Relaxed structures from a DFT study of Ti substituting for Al at the Σ3 (112)[1-10] symmetric tilt grain boundary in CsCl-type NiAl

They can include metastable forms and reference structures, such as a clean host or a free molecule. Learned potentials proposed many of the starting structures, and made any amorphous part.

A periodic cell (Al63Ni64Ti), relaxed in r2SCAN:
128
Lattice="11.455 0 0 0 11.455 0 0 0 11.455" pbc="T T T"
Ni 5.73 5.729 0.002
Ni 8.59 5.729 0.002
Ni 5.728 8.589 0.002
Ni 8.589 8.59 0.002
Ti 1.431 1.432 1.433
Al 4.314 1.432 1.432
Al 7.159 1.432 1.433
Al 10.002 1.431 1.433
Al 1.431 4.316 1.433
Al 4.294 4.295 1.432
Al 7.159 4.295 1.433
Al 10.023 4.296 1.433
Al 1.431 7.159 1.433
Al 4.294 7.159 1.432
Al 7.159 7.159 1.433
Al 10.023 7.16 1.433
Al 1.43 10.003 1.432
Al 4.294 10.023 1.432
Al 7.158 10.023 1.432
Al 10.023 10.024 1.433
Ni 2.868 2.866 2.869
Ni 5.734 2.87 2.871
Ni 8.583 2.87 2.871
Ni 11.45 2.869 2.87
Ni 2.869 5.736 2.871
Ni 5.728 5.729 2.863
Ni 8.589 5.73 2.863
Ni 11.448 5.735 2.871
Ni 2.869 8.583 2.871
Ni 5.727 8.589 2.863
Ni 8.587 8.589 2.863
Ni 11.448 8.583 2.871
Ni 2.867 11.449 2.868
Ni 5.734 11.449 2.87
Ni 8.582 11.449 2.87
Ni 11.449 11.45 2.87
Al 1.43 1.431 4.316
Al 4.295 1.431 4.296
Al 7.158 1.432 4.296
Al 10.023 1.432 4.296
Al 1.432 4.295 4.296
Al 4.301 4.301 4.302
Al 7.158 4.3 4.3
Al 10.016 4.302 4.302
Al 1.431 7.159 4.296
Al 4.299 7.159 4.301
Al 7.158 7.159 4.298
Al 10.018 7.16 4.3
Al 1.43 10.023 4.296
Al 4.301 10.018 4.302
Al 7.158 10.019 4.301
Al 10.016 10.017 4.302
Ni 5.728 0.001 5.73
Ni 8.589 0.002 5.73
Ni 2.869 2.869 5.736
Ni 5.728 2.863 5.73
Ni 8.589 2.862 5.73
Ni 11.448 2.87 5.736
Ni 0 5.729 5.731
Ni 2.861 5.729 5.73
Ni 5.727 5.728 5.729
Ni 8.59 5.728 5.729
Ni 0.001 8.589 5.73
Ni 2.861 8.59 5.73
Ni 5.727 8.59 5.729
Ni 8.589 8.591 5.729
Ni 2.869 11.449 5.736
Ni 11.448 11.45 5.736
Al 1.431 1.432 7.16
Al 4.295 1.431 7.16
Al 7.159 1.432 7.16
Al 10.022 1.432 7.16
Al 1.431 4.295 7.16
Al 4.299 4.3 7.16
Al 7.159 4.298 7.16
Al 10.018 4.299 7.16
Al 1.431 7.159 7.16
Al 4.297 7.159 7.16
Al 7.159 7.159 7.16
Al 10.02 7.159 7.16
Al 1.431 10.024 7.16
Al 4.299 10.019 7.16
Al 7.158 10.021 7.16
Al 10.018 10.018 7.16
Ni 5.728 0.002 8.591
Ni 8.589 0.001 8.59
Ni 2.869 2.869 8.584
Ni 5.728 2.862 8.59
Ni 8.589 2.862 8.59
Ni 11.448 2.87 8.584
Ni 0 5.729 8.591
Ni 2.861 5.73 8.59
Ni 5.728 5.728 8.591
Ni 8.59 5.728 8.591
Ni 0.001 8.59 8.59
Ni 2.861 8.59 8.589
Ni 5.727 8.591 8.591
Ni 8.59 8.591 8.591
Ni 2.869 11.449 8.584
Ni 11.448 11.449 8.584
Al 1.431 1.432 10.004
Al 4.294 1.432 10.024
Al 7.159 1.432 10.024
Al 10.022 1.433 10.024
Al 1.432 4.295 10.024
Al 4.301 4.302 10.018
Al 7.159 4.3 10.019
Al 10.016 4.301 10.018
Al 1.431 7.16 10.024
Al 4.299 7.159 10.02
Al 7.159 7.159 10.022
Al 10.018 7.159 10.019
Al 1.43 10.023 10.024
Al 4.301 10.017 10.018
Al 7.159 10.019 10.02
Al 10.016 10.017 10.018
Ni 5.735 2.87 11.45
Ni 8.583 2.87 11.45
Ni 2.869 5.736 11.449
Ni 11.448 5.735 11.449
Ni 2.869 8.583 11.449
Ni 11.448 8.583 11.449
Ni 2.866 11.45 11.45
Ni 5.734 11.449 11.449
Ni 8.583 11.449 11.449
Ni 2.868 2.869 11.451
Ni 11.45 2.869 11.453
Ni 11.449 11.452 11.451

A periodic cell (Al87Ni88Ti), relaxed in r2SCAN with the first 24 atoms held:
176
Lattice="8.0999 4.9602 0 -8.0999 4.9602 0 0 0 25.9508" pbc="T T T"
Al -1.013 0.835 0
Ni -5.063 3.319 0
Ni -1.013 3.319 0
Ni 3.037 3.319 0
Al -5.063 5.794 0
Al -1.012 5.795 0
Al 3.037 5.795 0
Ni -1.012 8.279 0
Al -3.038 2.48 1.306
Al 1.012 2.48 1.306
Ni -7.088 4.926 1.26
Ni -3.038 4.926 1.26
Ni 1.012 4.926 1.26
Ni 5.063 4.926 1.26
Al -3.037 7.44 1.306
Al 1.012 7.44 1.306
Al -3.038 2.48 24.645
Al 1.012 2.48 24.645
Al -3.037 7.44 24.645
Al 1.012 7.44 24.645
Ni -7.088 4.926 24.691
Ni -3.038 4.926 24.691
Ni 1.012 4.926 24.691
Ni 5.063 4.926 24.691
Ni -1.012 1.648 2.354
Al -5.063 4.14 2.382
Al -1.013 4.139 2.382
Al 3.038 4.14 2.38
Ni -5.064 6.609 2.352
Ni -1.012 6.608 2.353
Ni 3.036 6.608 2.354
Al -1.013 9.1 2.38
Al 1.012 0.833 3.558
Ni -3.038 3.332 3.581
Ni 1.014 3.33 3.579
Ni 5.062 3.332 3.579
Al -3.038 5.794 3.558
Al 1.012 5.794 3.558
Al 5.062 5.795 3.558
Ni 1.011 8.29 3.578
Al -1.012 2.496 4.721
Al 3.039 2.497 4.722
Ni -5.065 4.983 4.731
Ni -1.011 4.982 4.731
Ni 3.037 4.98 4.728
Ni 7.087 4.981 4.728
Al -1.015 7.457 4.722
Al 3.036 7.457 4.721
Ni 1.014 1.68 5.876
Al -3.038 4.156 5.905
Al 1.012 4.153 5.905
Al 5.062 4.155 5.908
Ni -3.038 6.646 5.875
Ni 1.009 6.64 5.875
Ni 5.062 6.643 5.878
Al 1.012 9.113 5.904
Al -1.014 0.837 7.056
Ni -5.066 3.307 7.08
Ni -1.01 3.307 7.08
Ni 3.033 3.313 7.083
Al -5.062 5.797 7.064
Al -1.014 5.797 7.064
Al 3.038 5.797 7.057
Ni -1.009 8.272 7.084
Al -3.038 2.499 8.244
Al 1.006 2.496 8.243
Ni -7.097 4.97 8.229
Ni 1.021 4.97 8.23
Ni 5.062 4.979 8.235
Al -3.038 7.462 8.241
Al 1.018 7.456 8.243
Ni -3.038 4.979 8.25
Ni -1.014 1.644 9.39
Al -5.073 4.144 9.403
Al -1.003 4.143 9.403
Al 3.038 4.146 9.413
Ni -5.07 6.613 9.396
Ni -1.006 6.614 9.396
Ni 3.037 6.605 9.391
Al -1.013 9.107 9.412
Al 1.011 0.843 10.588
Ni -3.038 3.322 10.617
Ni 1.01 3.336 10.62
Ni 5.063 3.337 10.626
Ti -3.038 5.798 10.62
Al 1.014 5.803 10.589
Al 5.062 5.801 10.59
Ni 1.015 8.296 10.62
Al -1.013 2.504 11.669
Al 3.019 2.514 11.681
Ni -5.072 5.011 11.721
Ni -1.003 5.012 11.72
Ni 3.036 5.025 11.718
Ni 7.088 5.024 11.717
Al -0.995 7.474 11.681
Al 3.036 7.464 11.669
Ni 0.998 1.647 12.981
Al -3.038 4.122 12.986
Al 1.022 4.13 12.986
Al 5.062 4.135 12.979
Ni -3.039 6.618 12.99
Ni 1.023 6.609 12.982
Ni 5.061 6.603 12.978
Al 1.001 9.09 12.986
Ni -5.061 5 14.232
Ni -1.016 5 14.232
Ni 3.041 4.986 14.241
Ni 7.082 4.985 14.24
Al -1.013 2.476 14.281
Al 3.029 2.481 14.294
Al -1.007 7.441 14.294
Al 3.036 7.436 14.282
Ni -3.038 3.311 15.331
Ni 1.008 3.307 15.341
Ni 5.061 3.313 15.333
Ni 1.014 8.267 15.341
Al 1.011 0.818 15.361
Al -3.038 5.78 15.37
Al 1.013 5.778 15.361
Al 5.062 5.784 15.364
Al -5.061 4.13 16.538
Al -1.015 4.13 16.538
Al 3.036 4.13 16.543
Al -1.012 9.09 16.543
Ni -1.013 1.636 16.559
Ni -5.063 6.59 16.563
Ni -1.014 6.59 16.563
Ni 3.036 6.596 16.559
Al -3.038 2.475 17.704
Al 1.012 2.472 17.706
Ni -7.087 4.948 17.713
Ni 1.012 4.948 17.713
Ni 5.062 4.948 17.709
Ni -3.038 4.953 17.715
Al -3.038 7.435 17.706
Al 1.012 7.432 17.706
Al -1.014 0.818 18.888
Ni -5.063 3.291 18.862
Ni -1.013 3.291 18.863
Ni 3.036 3.29 18.864
Al -5.063 5.778 18.891
Al -1.013 5.778 18.89
Al 3.038 5.778 18.888
Ni -1.012 8.25 18.864
Al -3.038 4.14 20.043
Al 1.012 4.14 20.043
Al 5.062 4.141 20.041
Al 1.012 9.1 20.043
Ni 1.011 1.667 20.071
Ni -3.038 6.63 20.071
Ni 1.012 6.627 20.071
Ni 5.062 6.629 20.071
Al -1.013 2.484 21.227
Al 3.037 2.484 21.228
Ni -5.064 4.968 21.219
Ni -1.013 4.968 21.219
Ni 3.036 4.969 21.218
Ni 7.087 4.97 21.218
Al -1.013 7.444 21.228
Al 3.037 7.444 21.227
Al 1.012 0.826 22.392
Ni -3.038 3.324 22.37
Ni 1.013 3.323 22.37
Ni 5.062 3.324 22.369
Al -3.038 5.787 22.392
Al 1.012 5.786 22.392
Al 5.062 5.787 22.391
Ni 1.012 8.283 22.37
Ni -1.013 1.645 23.598
Al -5.063 4.136 23.568
Al -1.013 4.136 23.568
Al 3.037 4.136 23.568
Ni -5.063 6.606 23.598
Ni -1.012 6.605 23.598
Ni 3.037 6.605 23.598
Al -1.013 9.096 23.568

A periodic cell (Al87Ni88Ti), relaxed in r2SCAN with the first 24 atoms held:
176
Lattice="8.0999 4.9602 0 -8.0999 4.9602 0 0 0 25.9508" pbc="T T T"
Al -1.013 0.835 0
Ni -5.063 3.319 0
Ni -1.013 3.319 0
Ni 3.037 3.319 0
Al -5.063 5.794 0
Al -1.012 5.795 0
Al 3.037 5.795 0
Ni -1.012 8.279 0
Al -3.038 2.48 1.306
Al 1.012 2.48 1.306
Ni -7.088 4.926 1.26
Ni -3.038 4.926 1.26
Ni 1.012 4.926 1.26
Ni 5.063 4.926 1.26
Al -3.037 7.44 1.306
Al 1.012 7.44 1.306
Al -3.038 2.48 24.645
Al 1.012 2.48 24.645
Al -3.037 7.44 24.645
Al 1.012 7.44 24.645
Ni -7.088 4.926 24.691
Ni -3.038 4.926 24.691
Ni 1.012 4.926 24.691
Ni 5.063 4.926 24.691
Ni -1.013 1.645 2.353
Al -5.063 4.137 2.381
Al -1.013 4.137 2.384
Al 3.037 4.136 2.381
Ni -5.062 6.606 2.352
Ni -1.013 6.606 2.353
Ni 3.036 6.606 2.352
Al -1.013 9.096 2.382
Al 1.012 0.828 3.557
Ni -3.039 3.324 3.581
Ni 1.014 3.325 3.58
Ni 5.062 3.325 3.579
Al -3.038 5.788 3.559
Al 1.011 5.788 3.559
Al 5.062 5.788 3.557
Ni 1.013 8.285 3.579
Al -1.013 2.489 4.722
Al 3.038 2.486 4.721
Ni -5.064 4.97 4.728
Ni -1.014 4.974 4.734
Ni 3.038 4.971 4.728
Ni 7.087 4.973 4.728
Al -1.013 7.447 4.722
Al 3.036 7.446 4.72
Ni 1.012 1.672 5.877
Al -3.038 4.145 5.905
Al 1.012 4.144 5.905
Al 5.064 4.144 5.904
Ni -3.038 6.633 5.881
Ni 1.013 6.633 5.881
Ni 5.061 6.632 5.876
Al 1.01 9.105 5.904
Al -1.013 0.823 7.058
Ni -5.066 3.29 7.082
Ni -1.012 3.298 7.086
Ni 3.041 3.29 7.083
Al -5.062 5.78 7.057
Al -1.013 5.785 7.066
Al 3.036 5.78 7.057
Ni -1.013 8.258 7.082
Al -3.037 2.478 8.239
Al 1.011 2.478 8.239
Ni -7.084 4.956 8.227
Ni -3.043 4.951 8.23
Ni 1.017 4.952 8.23
Ni 5.058 4.956 8.227
Al -3.035 7.436 8.248
Al 1.009 7.436 8.248
Ni -1.013 1.642 9.387
Al -5.059 4.133 9.405
Al -1.013 4.137 9.401
Al 3.034 4.133 9.406
Ni -5.072 6.596 9.384
Ni -1.013 6.614 9.433
Ni 3.045 6.597 9.384
Al -1.013 9.099 9.4
Al 1.013 0.819 10.583
Ni -3.041 3.302 10.615
Ni 1.015 3.301 10.614
Ni 5.069 3.312 10.615
Al -3.049 5.777 10.587
Al 1.023 5.777 10.588
Al 5.062 5.779 10.584
Ni 1.006 8.273 10.614
Al -1.013 2.471 11.664
Al 3.041 2.475 11.667
Ni -5.064 4.988 11.71
Ni -1.013 4.968 11.689
Ni 3.04 4.988 11.711
Ni 7.089 4.983 11.696
Al 3.034 7.434 11.667
Ti -1.012 7.429 11.766
Ni 1.011 1.653 12.968
Al -3.034 4.134 12.972
Al 1.009 4.134 12.972
Al 5.046 4.134 12.982
Ni -3.069 6.595 13.001
Ni 1.042 6.596 13.001
Ni 5.06 6.614 12.97
Al 1.028 9.094 12.982
Ni -5.062 5.018 14.234
Ni -1.013 5.039 14.21
Ni 3.036 5.017 14.234
Ni 7.087 4.973 14.204
Al -1.013 2.49 14.277
Al 3.02 2.505 14.286
Al 3.054 7.465 14.286
Al -1.013 7.458 14.375
Ni -3.028 3.332 15.332
Ni 1.001 3.333 15.332
Al 1.007 0.839 15.359
Ni 5.031 3.34 15.352
Al -3.038 5.797 15.377
Al 1.012 5.797 15.378
Al 5.067 5.799 15.358
Ni 1.043 8.3 15.351
Al -1.013 4.147 16.535
Al -5.054 4.158 16.545
Al 3.028 4.158 16.545
Al -1.012 9.11 16.548
Ni -1.013 1.646 16.554
Ni -5.064 6.621 16.56
Ni -1.013 6.598 16.6
Ni 3.037 6.621 16.559
Al -3.034 2.492 17.702
Al 1.008 2.492 17.702
Ni -7.085 4.976 17.72
Ni -3.031 4.965 17.725
Ni 1.006 4.965 17.726
Ni 5.061 4.975 17.72
Al -3.04 7.454 17.713
Al 1.015 7.455 17.713
Al -1.013 0.833 18.888
Ni -5.058 3.309 18.86
Ni -1.013 3.309 18.871
Ni 3.033 3.31 18.86
Al -5.061 5.797 18.89
Al -1.013 5.791 18.906
Al 3.036 5.796 18.89
Ni -1.012 8.264 18.872
Al -3.038 4.151 20.048
Al 1.012 4.151 20.048
Al 5.06 4.152 20.044
Al 1.015 9.112 20.044
Ni 1.011 1.679 20.069
Ni -3.04 6.639 20.077
Ni 1.014 6.639 20.077
Ni 5.063 6.639 20.068
Al -1.013 2.489 21.23
Al 3.036 2.493 21.228
Ni -5.062 4.978 21.219
Ni -1.013 4.974 21.226
Ni 3.036 4.978 21.219
Ni 7.087 4.973 21.214
Al -1.013 7.451 21.232
Al 3.038 7.454 21.228
Al 1.012 0.83 22.392
Ni -3.037 3.326 22.371
Ni 1.011 3.326 22.371
Ni 5.062 3.328 22.371
Al -3.039 5.791 22.394
Al 1.013 5.791 22.394
Al 5.062 5.79 22.391
Ni 1.013 8.288 22.371
Ni -1.013 1.647 23.599
Al -5.063 4.139 23.568
Al -1.013 4.137 23.571
Al 3.037 4.139 23.569
Ni -5.063 6.609 23.599
Ni -1.012 6.606 23.599
Ni 3.038 6.609 23.599
Al -1.013 9.099 23.567

A periodic cell (Al87Ni88Ti), relaxed in r2SCAN with the first 24 atoms held:
176
Lattice="8.0999 4.9602 0 -8.0999 4.9602 0 0 0 25.9508" pbc="T T T"
Al -1.013 0.835 0
Ni -5.063 3.319 0
Ni -1.013 3.319 0
Ni 3.037 3.319 0
Al -5.063 5.794 0
Al -1.012 5.795 0
Al 3.037 5.795 0
Ni -1.012 8.279 0
Al -3.038 2.48 1.306
Al 1.012 2.48 1.306
Ni -7.088 4.926 1.26
Ni -3.038 4.926 1.26
Ni 1.012 4.926 1.26
Ni 5.063 4.926 1.26
Al -3.037 7.44 1.306
Al 1.012 7.44 1.306
Al -3.038 2.48 24.645
Al 1.012 2.48 24.645
Al -3.037 7.44 24.645
Al 1.012 7.44 24.645
Ni -7.088 4.926 24.691
Ni -3.038 4.926 24.691
Ni 1.012 4.926 24.691
Ni 5.063 4.926 24.691
Ni -1.013 1.646 2.352
Al -5.062 4.137 2.382
Al -1.013 4.137 2.382
Al 3.038 4.137 2.38
Ni -5.063 6.607 2.35
Ni -1.013 6.606 2.351
Ni 3.037 6.607 2.352
Al -1.013 9.097 2.381
Al 1.013 0.83 3.557
Ni -3.038 3.324 3.582
Ni 1.013 3.327 3.579
Ni 5.062 3.326 3.578
Al -3.038 5.788 3.558
Al 1.011 5.79 3.557
Al 5.062 5.789 3.559
Ni 1.012 8.288 3.579
Al -1.013 2.489 4.72
Al 3.038 2.489 4.721
Ni -5.063 4.972 4.732
Ni -1.013 4.972 4.732
Ni 3.035 4.973 4.728
Ni 7.089 4.973 4.728
Al -1.014 7.449 4.721
Al 3.037 7.449 4.72
Ni 1.012 1.675 5.876
Al -3.038 4.147 5.907
Al 1.011 4.147 5.904
Al 5.062 4.146 5.902
Ni -3.038 6.633 5.877
Ni 1.012 6.635 5.875
Ni 5.062 6.635 5.878
Al 1.013 9.108 5.904
Al -1.013 0.829 7.055
Ni -5.065 3.301 7.084
Ni -1.011 3.302 7.084
Ni 3.033 3.302 7.084
Al -5.064 5.788 7.058
Al -1.012 5.788 7.058
Al 3.038 5.79 7.055
Ni -1.008 8.262 7.083
Al -3.038 2.487 8.245
Al 1.014 2.482 8.239
Ni -7.091 4.959 8.231
Ni -3.037 4.965 8.235
Ni 1.015 4.959 8.231
Ni 5.062 4.969 8.221
Al -3.038 7.445 8.231
Al 1.01 7.443 8.239
Ni -1.004 1.649 9.381
Al -5.062 4.144 9.404
Al -1.013 4.143 9.404
Al 3.037 4.143 9.406
Ni -5.067 6.606 9.387
Ni -1.01 6.605 9.387
Ni 3.027 6.61 9.381
Al -1.013 9.103 9.405
Al 1.02 0.828 10.582
Ni -3.038 3.339 10.616
Ni 1.004 3.312 10.609
Ni 5.062 3.337 10.589
Al -3.038 5.802 10.586
Al 1.005 5.788 10.583
Al 5.061 5.805 10.57
Ni 1.02 8.272 10.609
Al -1.018 2.486 11.662
Al 3.031 2.484 11.671
Ni -5.064 4.994 11.71
Ni -1.011 4.992 11.709
Ni 3.044 4.996 11.716
Ni 7.08 4.997 11.714
Al -1.007 7.443 11.671
Al 3.042 7.447 11.663
Ni 0.985 1.628 12.974
Al -3.039 4.14 12.975
Al 1.014 4.117 12.975
Ti 5.061 4.133 12.975
Ni -3.039 6.616 12.974
Ni 1.036 6.589 12.974
Ni 5.062 6.614 12.974
Al 1.009 9.077 12.975
Ni -5.065 4.991 14.239
Ni -1.013 4.992 14.239
Ni 3.043 4.994 14.236
Ni 7.079 4.996 14.233
Al -1.019 2.485 14.288
Al 3.03 2.482 14.278
Al -1.009 7.442 14.279
Al 3.041 7.444 14.288
Ni -3.039 3.339 15.334
Ni 1.003 3.311 15.341
Ni 1.018 8.271 15.341
Al 1.019 0.827 15.367
Ni 5.06 3.337 15.36
Al -3.039 5.801 15.363
Al 1.003 5.787 15.367
Al 5.062 5.805 15.379
Al -5.064 4.143 16.545
Al -1.014 4.143 16.545
Al 3.036 4.142 16.544
Al -1.013 9.103 16.544
Ni -1.004 1.649 16.569
Ni -5.068 6.605 16.564
Ni -1.01 6.605 16.563
Ni 3.026 6.609 16.569
Al -3.039 2.487 17.704
Al 1.013 2.482 17.711
Ni -7.091 4.959 17.72
Ni -3.038 4.965 17.715
Ni 1.014 4.958 17.719
Ni 5.062 4.969 17.729
Al -3.038 7.444 17.718
Al 1.009 7.443 17.71
Al -1.014 0.829 18.895
Ni -5.065 3.301 18.866
Ni -1.012 3.301 18.866
Ni 3.033 3.301 18.867
Al -5.064 5.788 18.892
Al -1.013 5.788 18.892
Al 3.037 5.789 18.895
Ni -1.009 8.262 18.866
Al -3.039 4.147 20.043
Al 1.011 4.147 20.047
Al 5.062 4.146 20.049
Al 1.012 9.107 20.047
Ni 1.011 1.674 20.074
Ni -3.039 6.633 20.073
Ni 1.011 6.634 20.074
Ni 5.061 6.635 20.072
Al -1.013 2.488 21.23
Al 3.038 2.488 21.23
Ni -5.064 4.971 21.218
Ni -1.014 4.971 21.217
Ni 3.034 4.973 21.221
Ni 7.089 4.973 21.222
Al -1.014 7.448 21.229
Al 3.037 7.449 21.23
Al 1.013 0.829 22.394
Ni -3.038 3.324 22.369
Ni 1.013 3.326 22.371
Ni 5.063 3.325 22.372
Al -3.038 5.788 22.392
Al 1.011 5.789 22.393
Al 5.062 5.788 22.392
Ni 1.011 8.287 22.371
Ni -1.013 1.647 23.599
Al -5.063 4.137 23.568
Al -1.013 4.137 23.568
Al 3.037 4.137 23.57
Ni -5.062 6.607 23.6
Ni -1.013 6.606 23.599
Ni 3.037 6.607 23.599
Al -1.013 9.097 23.57

A periodic cell (Al87Ni88Ti), relaxed in r2SCAN with the first 24 atoms held:
176
Lattice="8.0999 4.9602 0 -8.0999 4.9602 0 0 0 25.9508" pbc="T T T"
Al -1.013 0.835 0
Ni -5.063 3.319 0
Ni -1.013 3.319 0
Ni 3.037 3.319 0
Al -5.063 5.794 0
Al -1.012 5.795 0
Al 3.037 5.795 0
Ni -1.012 8.279 0
Al -3.038 2.48 1.306
Al 1.012 2.48 1.306
Ni -7.088 4.926 1.26
Ni -3.038 4.926 1.26
Ni 1.012 4.926 1.26
Ni 5.063 4.926 1.26
Al -3.037 7.44 1.306
Al 1.012 7.44 1.306
Al -3.038 2.48 24.645
Al 1.012 2.48 24.645
Al -3.037 7.44 24.645
Al 1.012 7.44 24.645
Ni -7.088 4.926 24.691
Ni -3.038 4.926 24.691
Ni 1.012 4.926 24.691
Ni 5.063 4.926 24.691
Ni -1.013 1.648 2.35
Al -5.062 4.137 2.381
Al -1.013 4.136 2.381
Al 3.037 4.137 2.381
Ni -5.064 6.606 2.35
Ni -1.013 6.605 2.353
Ni 3.038 6.606 2.351
Al -1.013 9.097 2.38
Al 1.01 0.83 3.558
Ni -3.038 3.326 3.579
Ni 1.012 3.326 3.579
Ni 5.059 3.329 3.58
Al -3.04 5.789 3.556
Al 1.013 5.789 3.556
Al 5.063 5.791 3.558
Ni 1.016 8.289 3.58
Al -1.013 2.487 4.724
Al 3.038 2.486 4.722
Ni -5.065 4.97 4.729
Ni -1.013 4.973 4.729
Ni 3.038 4.97 4.729
Ni 7.087 4.972 4.723
Al -1.013 7.446 4.715
Al 3.036 7.447 4.722
Ni 1.018 1.675 5.875
Al -3.037 4.144 5.906
Al 1.011 4.144 5.906
Al 5.062 4.144 5.911
Ni -3.04 6.629 5.871
Ni 1.013 6.629 5.871
Ni 5.055 6.636 5.875
Al 1.012 9.104 5.91
Al -1.014 0.83 7.049
Ni -5.055 3.294 7.088
Ni -1.013 3.303 7.089
Ni 3.029 3.294 7.088
Al -5.055 5.784 7.06
Al -1.013 5.783 7.064
Al 3.03 5.784 7.061
Ni -1.012 8.248 7.088
Al 1.012 2.47 8.25
Ni -3.04 4.939 8.242
Ni 1.014 4.938 8.242
Ni -7.09 4.953 8.237
Ni 5.064 4.952 8.238
Al -3.048 7.425 8.243
Al 1.022 7.424 8.245
Al -3.038 2.47 8.251
Ni -1.012 1.64 9.4
Al -5.069 4.129 9.418
Al -1.013 4.128 9.414
Al 3.043 4.129 9.417
Ni -5.063 6.592 9.397
Ni -1.014 6.589 9.398
Ni 3.037 6.592 9.396
Ti -1.013 9.093 9.421
Al 1.023 0.829 10.605
Ni -3.038 3.323 10.631
Ni 1.013 3.322 10.629
Ni 5.064 3.307 10.639
Al -3.039 5.785 10.596
Al 1.013 5.785 10.596
Al 5.051 5.789 10.604
Ni 1.011 8.268 10.639
Al -1.013 2.468 11.677
Al 3.03 2.473 11.679
Ni -5.053 4.988 11.724
Ni -1.012 4.97 11.715
Ni 3.029 4.988 11.723
Ni 7.088 4.982 11.723
Al -1.012 7.411 11.697
Al 3.044 7.433 11.678
Ni 1.02 1.651 12.99
Al -3.036 4.132 12.986
Al 1.01 4.131 12.985
Al 5.064 4.133 12.986
Ni -3.046 6.605 12.989
Ni 1.017 6.605 12.99
Ni 5.051 6.611 12.989
Al 1.01 9.093 12.986
Ni -5.064 5.013 14.24
Ni -1.014 5.014 14.239
Ni 3.037 5.012 14.239
Al -1.014 2.495 14.287
Al 3.036 2.498 14.291
Ni 7.087 5.012 14.26
Al -1.014 7.46 14.299
Al 3.037 7.458 14.291
Ni -3.038 3.328 15.337
Ni 1.011 3.328 15.337
Ni 5.057 3.328 15.341
Ni 1.016 8.288 15.34
Al 1.013 0.838 15.371
Al -3.038 5.797 15.369
Al 1.012 5.797 15.369
Al 5.061 5.798 15.371
Al -5.061 4.148 16.544
Al -1.013 4.145 16.541
Al 3.035 4.148 16.544
Al -1.013 9.104 16.549
Ni -1.013 1.647 16.565
Ni -5.06 6.612 16.564
Ni -1.014 6.606 16.567
Ni 3.033 6.612 16.564
Al -3.039 2.486 17.708
Al 1.013 2.486 17.708
Ni -7.086 4.962 17.719
Ni -3.037 4.961 17.717
Ni 1.011 4.961 17.717
Ni 5.061 4.962 17.719
Al -3.038 7.446 17.71
Al 1.011 7.446 17.709
Al -1.013 0.827 18.892
Ni -5.064 3.302 18.863
Ni -1.012 3.298 18.861
Ni 3.038 3.302 18.863
Al -5.062 5.789 18.892
Al -1.013 5.787 18.893
Al 3.036 5.79 18.892
Ni -1.013 8.258 18.867
Al -3.038 4.148 20.044
Al 1.012 4.148 20.044
Al 5.062 4.148 20.046
Al 1.012 9.108 20.046
Ni 1.012 1.676 20.073
Ni -3.038 6.636 20.075
Ni 1.011 6.636 20.075
Ni 5.062 6.636 20.072
Al -1.013 2.49 21.228
Al 3.037 2.491 21.229
Ni -5.063 4.975 21.219
Ni -1.014 4.975 21.22
Ni 3.036 4.975 21.22
Ni 7.087 4.974 21.22
Al -1.013 7.45 21.23
Al 3.037 7.451 21.229
Al 1.013 0.83 22.392
Ni -3.037 3.327 22.371
Ni 1.012 3.327 22.371
Ni 5.063 3.327 22.371
Al -3.038 5.79 22.393
Al 1.012 5.79 22.393
Al 5.062 5.79 22.392
Ni 1.012 8.287 22.371
Ni -1.013 1.647 23.599
Al -5.063 4.138 23.568
Al -1.013 4.138 23.569
Al 3.037 4.138 23.569
Ni -5.063 6.607 23.599
Ni -1.013 6.608 23.599
Ni 3.037 6.607 23.598
Al -1.013 9.098 23.569
